Relaxed surfaces of NaAcTe2 (R-3m)

Miller indices refer to the conventional cell with roughly a = 4.7 Å, c = 22.3 Å. A slab's termination, or an adsorbate's site, needn't be the most stable one. Unless it was free, the lattice is the bulk crystal's, which may come from another functional.

A (0001) slab (4 Ac, 4 Na and 8 Te atoms), relaxed in r2SCAN+rVV10:
16
Lattice="4.7478 0 0 0 8.2234 0 0 0 30.678" pbc="T T F"
Na 0 0.049 8.418
Te 2.374 6.864 9.689
Te 0 2.734 9.763
Ac 0 5.455 11.585
Ac 2.374 1.396 11.651
Te 2.374 4.149 13.5
Te 0 8.185 13.505
Na 0 2.728 15.343
Na 2.374 6.866 15.335
Te 2.374 1.409 17.173
Te 0 5.445 17.178
Ac 0 8.198 19.027
Ac 2.374 4.139 19.093
Te 2.374 6.86 20.914
Te 0 2.73 20.989
Na 2.374 1.321 22.26

A (10-14) slab (5 Ac, 5 Na and 10 Te atoms), relaxed in r2SCAN+rVV10:
20
Lattice="4.7478 0 0 0 9.2409 0 0 0 29.0689" pbc="T T F"
Te 0 4.262 7.825
Te 0 8.833 7.88
Na 2.374 2.029 8.002
Ac 2.374 6.476 8.041
Na 0 4.35 11.122
Te 2.374 2.084 11.22
Ac 0 9.01 11.201
Te 2.374 6.656 11.265
Ac 2.374 2.181 14.534
Te 0 4.513 14.529
Na 2.374 6.802 14.534
Te 0 9.09 14.54
Te 2.374 2.278 17.848
Te 2.374 6.947 17.804
Na 0 0.012 17.947
Ac 0 4.593 17.868
Ac 2.374 7.127 21.028
Na 2.374 2.333 21.067
Te 0 0.1 21.244
Te 0 4.77 21.189

A (10-17) slab (12 Ac, 12 Na and 24 Te atoms), relaxed in r2SCAN+rVV10:
48
Lattice="9.4956 0 0 -2.3739 12.1401 0 0 0 30.9169" pbc="T T F"
Na 7.121 11.714 8.188
Te -0.026 9.788 8.492
Te 4.774 9.784 8.498
Ac 2.37 7.638 9.293
Ac 7.127 7.588 9.371
Te 0.024 5.417 9.723
Te 4.724 5.438 9.72
Na 2.411 3.427 10.533
Na 7.081 3.422 10.518
Te 0 1.094 10.926
Te 4.747 1.099 11.008
Ac 0.027 10.985 11.593
Ac 4.72 10.984 11.595
Te 2.373 8.723 12.335
Te 7.122 8.756 12.377
Na 0.004 6.462 12.873
Na 4.745 6.467 12.874
Te 2.374 4.309 13.603
Te 7.122 4.304 13.573
Ac 4.749 2.04 14.187
Ac -0.001 2.051 14.168
Te -0.013 11.947 14.795
Te 4.76 11.946 14.8
Na 2.372 9.746 15.454
Na 7.123 9.75 15.463
Te 0.013 7.549 16.122
Te 4.735 7.55 16.117
Ac 2.375 5.305 16.749
Ac 7.12 5.316 16.73
Te 0 3.047 17.314
Te 4.748 3.052 17.344
Na 2.37 0.894 18.044
Na 7.125 0.889 18.043
Te 2.373 10.74 18.54
Te 7.123 10.773 18.582
Ac -0.027 8.511 19.324
Ac 4.775 8.512 19.322
Te 7.123 6.257 19.909
Te 2.374 6.262 19.991
Na -0.037 3.929 20.384
Na 4.789 3.934 20.399
Te 2.35 1.939 21.194
Te 7.145 1.918 21.197
Ac 2.369 11.908 21.546
Ac 7.126 11.858 21.624
Te 0.026 9.709 22.425
Te 4.721 9.712 22.419
Na 2.375 7.782 22.729

A (1 0 -1 10) slab (7 Ac, 7 Na and 14 Te atoms), relaxed in r2SCAN+rVV10:
28
Lattice="4.7478 0 0 0 15.5944 0 0 0 29.5729" pbc="T T F"
Te 0 2.446 7.937
Ac 2.374 0.493 9.052
Na 0 8.173 9.264
Te 2.374 6.343 9.771
Te 0 13.956 9.858
Ac 0 4.132 10.681
Na 2.374 12.216 10.973
Te 0 9.927 11.79
Te 2.374 2.116 11.886
Na 0 15.573 12.735
Ac 2.374 7.745 12.811
Te 0 5.653 13.734
Te 2.374 13.529 13.851
Na 2.374 3.614 14.786
Ac 0 11.411 14.786
Te 2.374 9.293 15.722
Te 0 1.574 15.839
Na 0 7.249 16.837
Ac 2.374 15.077 16.762
Te 2.374 5.111 17.687
Te 0 12.895 17.783
Na 2.374 10.606 18.6
Ac 0 3.095 18.892
Te 0 8.865 19.715
Te 2.374 0.884 19.802
Na 0 14.649 20.309
Ac 2.374 6.735 20.521
Te 0 4.782 21.636

A (0001) slab (6 Ac, 6 Na and 12 Te atoms), relaxed in r2SCAN+rVV10 with the first 10 atoms held:
24
Lattice="4.7478 0 0 0 8.2234 0 0 0 38.117" pbc="T T F"
Na 0 2.741 15.339
Na 2.374 6.853 15.339
Te 2.374 1.371 17.174
Te 0 5.482 17.174
Ac 0 0 19.058
Ac 2.374 4.112 19.058
Te 0 2.741 20.943
Te 2.374 6.853 20.943
Na 2.374 1.371 22.778
Na 0 5.482 22.778
Na 0 0.049 8.418
Te 2.374 6.864 9.689
Te 0 2.734 9.763
Ac 0 5.455 11.585
Ac 2.374 1.396 11.651
Te 2.374 4.149 13.5
Te 0 8.185 13.505
Te 0 0.039 24.612
Te 2.374 4.074 24.617
Ac 0 2.769 26.532
Ac 2.374 6.828 26.466
Te 2.374 1.359 28.428
Te 0 5.489 28.353
Na 0 8.174 29.699
